Relaxed structures: P3121 BeF2(10-10) on P3221 SiO2(10-11)

3 cells of BeF2(10-10) on 2 of SiO2(10-11), with [0001] along [1-210]; the film is strained by −1.1% and −4.3% in the plane and +2.1% along its normal. The learned potential PET-MAD placed the film on the substrate, for up to three pairs of terminations. DFT then relaxed up to 6 Å on each side of the interface, with the rest of the substrate held and the rest of the film rigid, and the same atoms of each slab alone.

The interface (45 Be, 90 F, 72 O and 36 Si atoms), relaxed in r2SCAN+rVV10:
243
Lattice="4.874 0 0 0 13.6808 0 0 0 53.76" pbc="T T F"
O 3.217 0.142 7.147
O 0.78 6.982 7.147
O 3.18 5.485 7.294
O 0.743 12.325 7.294
Si 2.142 6.693 7.758
Si 4.579 13.533 7.758
O 1.702 3.316 7.879
O 4.139 10.157 7.879
Si 2.88 4.304 8.337
Si 0.443 11.144 8.337
O 0.51 1.047 8.492
O 2.947 7.887 8.492
Si 0.67 2.579 8.885
O 4.133 3.442 8.902
Si 3.107 9.419 8.885
O 1.696 10.282 8.902
O 1.983 5.482 9.336
O 4.42 12.323 9.336
O 1.455 2.608 10.334
O 3.892 9.449 10.334
O 3.413 0.697 10.705
Si 1.172 5.924 10.726
O 0.976 7.538 10.705
Si 3.609 12.764 10.726
O 4.59 5.261 10.927
O 2.153 12.101 10.927
Si 2.519 1.904 11.344
Si 0.082 8.745 11.344
O 3.544 3.045 11.923
O 2.13 5.372 11.902
O 1.107 9.886 11.923
O 4.567 12.213 11.902
Si 3.569 4.657 12.05
Si 1.132 11.497 12.05
O 1.675 1.264 12.56
O 4.112 8.105 12.56
O 4.112 5.041 13.518
O 1.675 11.881 13.518
Si 1.132 1.648 14.028
Si 3.569 8.488 14.028
O 4.529 1.033 14.223
O 1.107 3.26 14.155
O 2.092 7.874 14.223
O 3.544 10.1 14.155
Si 0.173 4.455 14.7
Si 2.61 11.295 14.7
O 2.092 1.036 15.176
O 1.107 5.65 15.245
O 4.529 7.876 15.176
O 3.544 12.49 15.245
Si 3.569 0.421 15.371
Si 1.132 7.262 15.371
O 4.112 3.869 15.881
O 1.675 10.709 15.881
O 4.112 0.805 16.84
O 1.675 7.645 16.84
Si 3.569 4.253 17.35
Si 1.132 11.093 17.35
O 2.092 3.638 17.544
O 3.544 5.864 17.476
O 4.529 10.478 17.544
O 1.107 12.705 17.476
Si 0.173 0.219 18.021
Si 2.61 7.059 18.021
O 4.529 3.641 18.498
O 2.092 10.481 18.498
O 1.107 1.414 18.566
O 3.544 8.255 18.566
Si 1.132 3.026 18.693
Si 3.569 9.866 18.693
O 1.675 6.474 19.203
O 4.112 13.314 19.203
O 1.675 3.41 20.161
O 4.112 10.25 20.161
Si 1.098 6.822 20.668
Si 3.613 13.674 20.694
O 3.557 1.61 20.815
O 4.502 6.169 20.805
O 1.014 8.421 20.867
O 2.151 13.035 20.908
Si 2.606 2.803 21.332
Si 0.116 9.657 21.387
O 2.068 6.192 21.798
O 4.596 13.068 21.825
O 3.517 3.988 21.937
O 1.112 10.812 21.908
Si 3.556 5.608 21.987
Si 1.186 12.421 22.048
O 1.63 2.211 22.471
O 4.013 9.187 22.582
O 4.157 6.058 23.417
O 1.748 12.755 23.517
Si 1.04 2.449 23.939
O 4.572 1.558 24.069
O 2.096 8.365 24.139
Si 3.464 9.244 24.1
O 0.664 3.987 24.2
O 3.2 10.775 24.554
Si 4.676 5.259 24.736
Si 2.364 12.132 24.894
O 2.127 1.909 25.025
O 4.538 8.553 25.107
Si 3.54 1.177 25.229
Si 1.108 7.89 25.331
O 0.998 6.229 25.423
O 3.409 13.285 25.434
O 3.509 4.951 25.744
O 1.235 11.935 25.979
Be 2.183 5.188 26.467
F 4.222 1.819 26.577
F 1.799 8.35 26.649
F 1.365 3.803 26.683
Be 0.905 11.656 27.384
Be 0.72 2.749 27.536
F 2.066 5.844 27.842
F 1.528 1.528 27.957
F 1.531 10.51 28.086
F 4.779 12.419 28.24
F 4.808 7.592 28.475
F 4.759 3.393 28.587
F 2.505 13.086 28.988
F 2.565 8.478 29.231
Be 2.133 0.884 29.267
F 2.461 3.885 29.295
Be 2.142 5.45 29.346
Be 2.165 9.91 29.378
Be 3.785 12.277 29.457
Be 3.853 7.623 29.566
F 3.419 1.622 29.661
Be 3.723 3.139 29.715
F 3.418 10.82 29.659
F 3.281 6.201 29.995
F 0.932 5.474 30.309
F 1.137 1.008 30.416
F 1.148 10.14 30.5
F 4.329 12.889 30.762
F 4.334 8.26 30.932
F 4.275 3.589 31.053
Be 0.548 0.048 31.49
Be 0.516 4.592 31.502
Be 0.552 9.136 31.512
F 1.663 3.679 32.019
F 1.669 8.212 32.031
F 1.643 12.78 32.011
F 0.011 0.878 32.675
F 0.011 5.438 32.675
F 0.011 9.998 32.675
F 2.59 1.646 33.184
F 2.59 6.206 33.184
F 2.59 10.767 33.184
Be 2.12 3.093 33.371
Be 2.12 7.653 33.371
Be 2.12 12.213 33.371
Be 3.764 0.813 33.732
Be 3.764 5.374 33.732
Be 3.764 9.934 33.732
F 3.299 3.924 33.914
F 3.299 8.484 33.914
F 3.299 13.044 33.914
F 0.999 3.159 34.432
F 0.999 7.719 34.432
F 0.999 12.28 34.432
F 4.236 1.368 35.085
F 4.236 5.928 35.085
F 4.236 10.488 35.085
Be 0.501 2.277 35.591
Be 0.501 6.837 35.591
Be 0.501 11.397 35.591
F 1.631 1.355 36.099
F 1.631 5.915 36.099
F 1.631 10.475 36.099
F 0.011 3.158 36.755
F 0.011 7.718 36.755
F 0.011 12.278 36.755
F 2.59 3.926 37.264
F 2.59 8.486 37.264
F 2.59 13.047 37.264
Be 2.12 0.813 37.452
Be 2.12 5.373 37.452
Be 2.12 9.933 37.452
Be 3.764 3.094 37.812
Be 3.764 7.654 37.812
Be 3.764 12.214 37.812
F 3.299 1.643 37.994
F 3.299 6.204 37.994
F 3.299 10.764 37.994
F 0.999 0.879 38.512
F 0.999 5.439 38.512
F 0.999 10 38.512
F 4.236 3.648 39.165
F 4.236 8.208 39.165
F 4.236 12.768 39.165
Be 0.501 4.557 39.671
Be 0.501 9.117 39.671
Be 0.501 13.677 39.671
F 1.631 3.635 40.179
F 1.631 8.195 40.179
F 1.631 12.755 40.179
F 0.011 0.878 40.834
F 0.011 5.438 40.834
F 0.011 9.998 40.834
F 2.59 1.646 41.344
F 2.59 6.206 41.344
F 2.59 10.767 41.344
Be 2.094 3.091 41.535
Be 2.094 7.651 41.535
Be 2.094 12.211 41.535
Be 3.769 0.803 41.894
Be 3.769 5.364 41.894
Be 3.769 9.924 41.894
F 3.268 3.924 42.091
F 3.268 8.484 42.091
F 3.268 13.044 42.091
F 0.938 3.196 42.559
F 0.938 7.756 42.559
F 0.938 12.317 42.559
F 4.327 1.297 43.242
F 4.327 5.858 43.242
F 4.327 10.418 43.242
Be 0.461 2.344 43.756
Be 0.461 6.904 43.756
Be 0.461 11.464 43.756
F 1.712 1.757 44.413
F 1.712 6.317 44.413
F 1.712 10.877 44.413
F 4.602 3.211 44.822
F 4.602 7.771 44.822
F 4.602 12.332 44.822
F 2.615 4.428 45.687
F 2.615 8.989 45.687
F 2.615 13.549 45.687
Be 3.476 3.252 45.788
Be 3.476 7.813 45.788
Be 3.476 12.373 45.788
Be 1.797 1.177 45.902
Be 1.797 5.737 45.902
Be 1.797 10.297 45.902
F 0.494 1.011 46.506
F 0.494 5.572 46.506
F 0.494 10.132 46.506
F 2.868 2.158 46.579
F 2.868 6.718 46.579
F 2.868 11.278 46.579

The strained slab of P3121 BeF2(10-10) alone (45 Be and 90 F atoms), relaxed in r2SCAN+rVV10:
135
Lattice="4.874 0 0 0 13.6808 0 0 0 33.6" pbc="T T F"
F 4.287 1.863 6.8
F 4.171 6.199 6.974
F 4.12 10.534 7.083
Be 0.331 2.216 7.787
Be 0.28 6.671 7.845
Be 0.229 11.143 7.868
F 1.515 1.397 8.251
F 1.532 5.936 8.255
F 1.536 10.518 8.273
F 4.838 12.385 8.726
F 0.057 3.33 8.804
F 0.04 7.837 8.809
F 2.58 3.965 9.418
F 2.581 8.533 9.422
F 2.533 13.093 9.425
Be 2.144 0.891 9.558
Be 2.148 5.428 9.566
Be 2.155 9.994 9.576
F 3.426 1.686 9.923
Be 3.815 3.182 9.869
Be 3.801 7.736 9.882
Be 3.777 12.311 9.858
F 3.392 6.249 9.99
F 3.388 10.824 10.014
F 1.146 1.018 10.738
F 1.109 5.526 10.715
F 1.107 10.091 10.718
F 4.309 3.692 11.235
F 4.308 8.261 11.237
F 4.332 12.863 11.182
Be 0.58 0.051 11.8
Be 0.562 4.587 11.809
Be 0.564 9.149 11.81
F 1.673 3.648 12.331
F 1.672 8.206 12.331
F 1.673 12.772 12.329
F 0.033 0.87 12.985
F 0.033 5.431 12.985
F 0.033 9.991 12.985
F 2.612 1.638 13.495
F 2.612 6.199 13.495
F 2.612 10.759 13.495
Be 2.142 3.085 13.682
Be 2.142 7.646 13.682
Be 2.142 12.206 13.682
Be 3.786 0.806 14.043
Be 3.786 5.366 14.043
Be 3.786 9.927 14.043
F 3.321 3.916 14.225
F 3.321 8.476 14.225
F 3.321 13.037 14.225
F 1.021 3.152 14.743
F 1.021 7.712 14.743
F 1.021 12.272 14.743
F 4.258 1.36 15.396
F 4.258 5.92 15.396
F 4.258 10.481 15.396
Be 0.523 2.269 15.902
Be 0.523 6.829 15.902
Be 0.523 11.39 15.902
F 1.653 1.347 16.41
F 1.653 5.907 16.41
F 1.653 10.468 16.41
F 0.033 3.15 17.066
F 0.033 7.711 17.066
F 0.033 12.271 17.066
F 2.612 3.919 17.576
F 2.612 8.479 17.576
F 2.612 13.039 17.576
Be 2.142 0.805 17.763
Be 2.142 5.365 17.763
Be 2.142 9.926 17.763
Be 3.786 3.086 18.123
Be 3.786 7.646 18.123
Be 3.786 12.207 18.123
F 3.321 1.636 18.305
F 3.321 6.196 18.305
F 3.321 10.756 18.305
F 1.021 0.872 18.823
F 1.021 5.432 18.823
F 1.021 9.992 18.823
F 4.258 3.64 19.476
F 4.258 8.2 19.476
F 4.258 12.761 19.476
Be 0.523 4.549 19.982
Be 0.523 9.109 19.982
Be 0.523 13.67 19.982
F 1.653 3.627 20.49
F 1.653 8.188 20.49
F 1.653 12.748 20.49
F 0.033 0.87 21.145
F 0.033 5.431 21.145
F 0.033 9.991 21.145
F 2.612 1.638 21.655
F 2.612 6.199 21.655
F 2.612 10.759 21.655
Be 2.116 3.083 21.846
Be 2.116 7.644 21.846
Be 2.116 12.204 21.846
Be 3.791 0.796 22.205
Be 3.791 5.356 22.205
Be 3.791 9.916 22.205
F 3.289 3.916 22.402
F 3.289 8.477 22.402
F 3.289 13.037 22.402
F 0.96 3.189 22.87
F 0.96 7.749 22.87
F 0.96 12.309 22.87
F 4.349 1.29 23.553
F 4.349 5.85 23.553
F 4.349 10.41 23.553
Be 0.483 2.336 24.067
Be 0.483 6.896 24.067
Be 0.483 11.457 24.067
F 1.733 1.749 24.724
F 1.733 6.31 24.724
F 1.733 10.87 24.724
F 4.624 3.204 25.133
F 4.624 7.764 25.133
F 4.624 12.324 25.133
F 2.637 4.421 25.998
F 2.637 8.981 25.998
F 2.637 13.541 25.998
Be 3.498 3.245 26.099
Be 3.498 7.805 26.099
Be 3.498 12.366 26.099
Be 1.819 1.169 26.213
Be 1.819 5.73 26.213
Be 1.819 10.29 26.213
F 0.516 1.004 26.817
F 0.516 5.564 26.817
F 0.516 10.124 26.817
F 2.889 2.15 26.89
F 2.889 6.71 26.89
F 2.889 11.271 26.89

The interface (45 Be, 90 F, 72 O and 36 Si atoms), relaxed in r2SCAN+rVV10:
243
Lattice="4.874 0 0 0 13.6808 0 0 0 53.76" pbc="T T F"
O 3.217 0.142 6.858
O 0.78 6.982 6.858
O 3.18 5.485 7.005
O 0.743 12.325 7.005
Si 2.142 6.693 7.468
Si 4.579 13.533 7.468
O 1.702 3.316 7.59
O 4.139 10.157 7.59
Si 2.88 4.304 8.048
Si 0.443 11.144 8.048
O 0.51 1.047 8.202
O 2.947 7.887 8.202
Si 0.67 2.579 8.596
O 4.133 3.442 8.612
Si 3.107 9.419 8.596
O 1.696 10.282 8.612
O 1.983 5.482 9.047
O 4.42 12.323 9.047
O 1.455 2.608 10.045
O 3.892 9.449 10.045
O 3.413 0.697 10.416
Si 1.172 5.924 10.437
O 0.976 7.538 10.416
Si 3.609 12.764 10.437
O 4.59 5.261 10.638
O 2.153 12.101 10.638
Si 2.519 1.904 11.055
Si 0.082 8.745 11.055
O 3.544 3.045 11.634
O 2.13 5.372 11.613
O 1.107 9.886 11.634
O 4.567 12.213 11.613
Si 3.569 4.657 11.761
Si 1.132 11.497 11.761
O 1.675 1.264 12.271
O 4.112 8.105 12.271
O 4.112 5.041 13.229
O 1.675 11.881 13.229
Si 1.132 1.648 13.739
Si 3.569 8.488 13.739
O 4.529 1.033 13.934
O 1.107 3.26 13.865
O 2.092 7.874 13.934
O 3.544 10.1 13.865
Si 0.173 4.455 14.41
Si 2.61 11.295 14.41
O 2.092 1.036 14.887
O 4.529 7.876 14.887
O 1.107 5.65 14.955
O 3.544 12.49 14.955
Si 3.569 0.421 15.082
Si 1.132 7.262 15.082
O 4.112 3.869 15.592
O 1.675 10.709 15.592
O 4.112 0.805 16.55
O 1.675 7.645 16.55
Si 3.569 4.253 17.06
Si 1.132 11.093 17.06
O 3.544 5.864 17.187
O 1.107 12.705 17.187
O 2.092 3.638 17.255
O 4.529 10.478 17.255
Si 0.173 0.219 17.732
Si 2.61 7.059 17.732
O 4.529 3.641 18.209
O 2.092 10.481 18.209
O 1.107 1.414 18.277
O 3.544 8.255 18.277
Si 1.132 3.026 18.404
Si 3.569 9.866 18.404
O 1.675 6.474 18.914
O 4.112 13.314 18.914
O 1.675 3.41 19.872
O 4.112 10.25 19.872
Si 3.616 0.031 20.403
Si 1.14 6.859 20.384
O 3.568 1.645 20.53
O 1.135 8.477 20.479
O 4.53 6.269 20.585
O 2.146 13.113 20.653
Si 2.622 2.845 21.049
Si 0.219 9.681 21.024
O 2.101 6.256 21.529
O 1.167 10.868 21.539
O 4.591 13.11 21.542
O 3.559 4.036 21.581
Si 3.58 5.648 21.745
Si 1.178 12.467 21.774
O 1.654 2.29 22.229
O 4.218 9.116 22.267
O 4.112 6.015 23.205
O 1.657 12.739 23.283
Si 1.101 2.722 23.677
Si 3.704 9.559 23.722
O 4.446 2.244 23.894
O 1.136 4.298 23.885
O 2.195 9.041 23.921
O 3.688 11.147 23.882
Si 0.177 5.502 24.441
Si 2.69 12.295 24.461
O 1.271 6.697 24.63
O 3.71 13.546 24.649
O 1.992 1.932 24.788
Si 3.498 1.413 24.858
Si 1.226 8.239 24.886
O 4.635 8.896 24.887
O 4.199 5.217 25.714
O 1.996 11.938 25.829
F 3.961 1.609 26.413
F 1.811 8.437 26.413
F 2.514 3.873 26.885
Be 3.847 4.755 27.125
Be 1.305 12.004 27.166
F 0.448 10.642 27.349
F 1.206 6.094 27.389
F 0.208 13.123 27.45
F 1.308 1.653 27.489
Be 4.86 0.935 27.666
Be 1.283 7.459 27.745
Be 1.473 3.237 27.765
F 0.032 3.73 27.759
F 4.816 8.245 28.025
Be 4.659 9.69 28.225
F 3.615 5.709 28.451
F 2.225 11.984 28.511
F 3.998 1.281 28.89
F 2.24 7.786 28.88
F 2.134 3.163 29.148
F 3.811 10.168 29.308
Be 2.883 6.496 29.544
Be 2.707 11.205 29.742
Be 2.911 2.013 29.77
F 1.909 0.917 30.241
F 1.793 5.633 30.253
F 1.605 10.25 30.27
F 3.684 7.158 30.73
F 3.396 11.982 30.888
F 3.564 2.701 30.964
F 0.88 12.645 31.392
F 0.97 3.531 31.472
F 0.947 8.111 31.464
Be 1.393 0.412 31.596
Be 1.39 5.005 31.596
Be 1.315 9.579 31.658
Be 4.632 7.224 31.947
Be 4.552 11.844 31.941
Be 4.673 2.694 32.001
F 0.232 1.231 32.175
F 0.22 5.797 32.226
F 0.115 10.386 32.188
F 2.504 0.519 32.647
F 2.504 5.08 32.647
F 2.504 9.64 32.647
F 4.141 3.288 33.3
F 4.141 7.848 33.3
F 4.141 12.409 33.3
Be 3.002 4.197 33.806
Be 3.002 8.757 33.806
Be 3.002 13.318 33.806
F 1.872 3.275 34.313
F 1.872 7.835 34.313
F 1.872 12.396 34.313
F 3.492 0.518 34.969
F 3.492 5.079 34.969
F 3.492 9.639 34.969
F 0.913 1.286 35.479
F 0.913 5.847 35.479
F 0.913 10.407 35.479
Be 1.383 2.733 35.666
Be 1.383 7.293 35.666
Be 1.383 11.854 35.666
Be 4.614 0.454 36.027
Be 4.614 5.014 36.027
Be 4.614 9.574 36.027
F 0.204 3.564 36.208
F 0.204 8.124 36.208
F 0.204 12.684 36.208
F 2.504 2.8 36.727
F 2.504 7.36 36.727
F 2.504 11.92 36.727
F 4.141 1.008 37.38
F 4.141 5.568 37.38
F 4.141 10.129 37.38
Be 3.002 1.917 37.886
Be 3.002 6.477 37.886
Be 3.002 11.037 37.886
F 1.872 0.995 38.393
F 1.872 5.555 38.393
F 1.872 10.116 38.393
F 3.492 2.798 39.049
F 3.492 7.359 39.049
F 3.492 11.919 39.049
F 0.913 3.567 39.559
F 0.913 8.127 39.559
F 0.913 12.687 39.559
Be 1.383 0.453 39.746
Be 1.383 5.013 39.746
Be 1.383 9.574 39.746
Be 4.614 2.734 40.107
Be 4.614 7.294 40.107
Be 4.614 11.854 40.107
F 0.204 1.284 40.288
F 0.204 5.844 40.288
F 0.204 10.404 40.288
F 2.504 0.519 40.806
F 2.504 5.08 40.806
F 2.504 9.64 40.806
F 4.141 3.288 41.464
F 4.141 7.849 41.464
F 4.141 12.409 41.464
Be 3.039 4.24 41.979
Be 3.039 8.8 41.979
Be 3.039 13.36 41.979
F 1.912 3.359 42.578
F 1.912 7.919 42.578
F 1.912 12.48 42.578
F 3.598 0.627 43.065
F 3.598 5.188 43.065
F 3.598 9.748 43.065
F 0.994 1.347 43.823
F 0.994 5.908 43.823
F 0.994 10.468 43.823
Be 1.395 2.835 43.924
Be 1.395 7.395 43.924
Be 1.395 11.955 43.924
Be 4.621 0.525 44.221
Be 4.621 5.085 44.221
Be 4.621 9.646 44.221
F 0.17 3.625 44.389
F 0.17 8.185 44.389
F 0.17 12.745 44.389
F 2.5 2.931 45.009
F 2.5 7.491 45.009
F 2.5 12.052 45.009
F 3.989 1.014 45.538
F 3.989 5.574 45.538
F 3.989 10.135 45.538
Be 2.752 1.762 45.96
Be 2.752 6.322 45.96
Be 2.752 10.882 45.96
F 1.796 1.321 46.882
F 1.796 5.881 46.882
F 1.796 10.441 46.882

The strained slab of P3121 BeF2(10-10) alone (45 Be and 90 F atoms), relaxed in r2SCAN+rVV10:
135
Lattice="4.874 0 0 0 13.6808 0 0 0 33.6" pbc="T T F"
F 3.801 10.05 6.584
F 4.834 1.886 6.818
F 2.98 6.748 6.976
F 0.996 11.565 6.961
F 0.582 6.58 7.123
F 2.756 0.105 7.237
F 1.174 9.032 7.299
Be 0.12 10.247 7.359
F 4.352 4.327 7.505
Be 1.698 7.603 7.518
Be 4.089 0.742 7.619
Be 4.163 5.976 7.618
Be 1.609 12.684 7.772
Be 0.063 2.99 7.918
F 0.33 13.571 8.207
F 3.733 2.017 8.785
F 1.357 2.966 8.816
F 1.967 7.563 9.049
F 4.448 10.558 8.957
F 2.345 12.096 8.953
F 4.022 6.093 9.156
Be 3.21 11.071 9.727
Be 2.501 2.333 9.778
Be 2.82 6.679 9.93
F 1.943 1.027 10.327
F 2.226 9.994 10.308
F 1.933 5.491 10.38
F 3.299 2.998 10.963
F 3.591 11.948 10.979
F 3.402 7.439 11.121
F 0.82 3.597 11.485
F 0.914 8.138 11.486
F 0.978 12.711 11.545
Be 1.502 9.568 11.596
Be 1.4 0.475 11.684
Be 1.371 5.028 11.72
Be 4.492 2.778 11.999
F 0.136 1.324 12.053
Be 4.612 7.34 12.06
F 0.294 10.416 12.095
Be 4.665 11.86 12.05
F 0.192 5.872 12.211
F 2.503 0.519 12.767
F 2.503 5.079 12.767
F 2.503 9.639 12.767
F 4.14 3.287 13.42
F 4.14 7.847 13.42
F 4.14 12.408 13.42
Be 3.001 4.196 13.927
Be 3.001 8.756 13.927
Be 3.001 13.317 13.927
F 1.871 3.274 14.434
F 1.871 7.835 14.434
F 1.871 12.395 14.434
F 3.491 0.517 15.09
F 3.491 5.078 15.09
F 3.491 9.638 15.09
F 0.912 1.285 15.6
F 0.912 5.846 15.6
F 0.912 10.406 15.6
Be 1.382 2.732 15.787
Be 1.382 7.293 15.787
Be 1.382 11.853 15.787
Be 4.613 0.453 16.148
Be 4.613 5.013 16.148
Be 4.613 9.573 16.148
F 0.203 3.563 16.329
F 0.203 8.123 16.329
F 0.203 12.684 16.329
F 2.503 2.799 16.847
F 2.503 7.359 16.847
F 2.503 11.919 16.847
F 4.14 1.007 17.5
F 4.14 5.567 17.5
F 4.14 10.128 17.5
Be 3.001 1.916 18.007
Be 3.001 6.476 18.007
Be 3.001 11.037 18.007
F 1.871 0.994 18.514
F 1.871 5.554 18.514
F 1.871 10.115 18.514
F 3.491 2.797 19.17
F 3.491 7.358 19.17
F 3.491 11.918 19.17
F 0.912 3.566 19.68
F 0.912 8.126 19.68
F 0.912 12.686 19.68
Be 1.382 0.452 19.867
Be 1.382 5.012 19.867
Be 1.382 9.573 19.867
Be 4.613 2.733 20.227
Be 4.613 7.293 20.227
Be 4.613 11.854 20.227
F 0.203 1.283 20.409
F 0.203 5.843 20.409
F 0.203 10.403 20.409
F 2.503 0.519 20.927
F 2.503 5.079 20.927
F 2.503 9.639 20.927
F 4.14 3.288 21.584
F 4.14 7.848 21.584
F 4.14 12.408 21.584
Be 3.038 4.239 22.1
Be 3.038 8.799 22.1
Be 3.038 13.359 22.1
F 1.911 3.358 22.698
F 1.911 7.918 22.698
F 1.911 12.479 22.698
F 3.596 0.627 23.186
F 3.596 5.187 23.186
F 3.596 9.747 23.186
F 0.993 1.347 23.944
F 0.993 5.907 23.944
F 0.993 10.467 23.944
Be 1.394 2.834 24.045
Be 1.394 7.394 24.045
Be 1.394 11.954 24.045
Be 4.62 0.524 24.342
Be 4.62 5.084 24.342
Be 4.62 9.645 24.342
F 0.169 3.624 24.51
F 0.169 8.184 24.51
F 0.169 12.744 24.51
F 2.499 2.93 25.13
F 2.499 7.49 25.13
F 2.499 12.051 25.13
F 3.988 1.013 25.658
F 3.988 5.574 25.658
F 3.988 10.134 25.658
Be 2.751 1.761 26.08
Be 2.751 6.321 26.08
Be 2.751 10.882 26.08
F 1.795 1.32 27.003
F 1.795 5.88 27.003
F 1.795 10.44 27.003
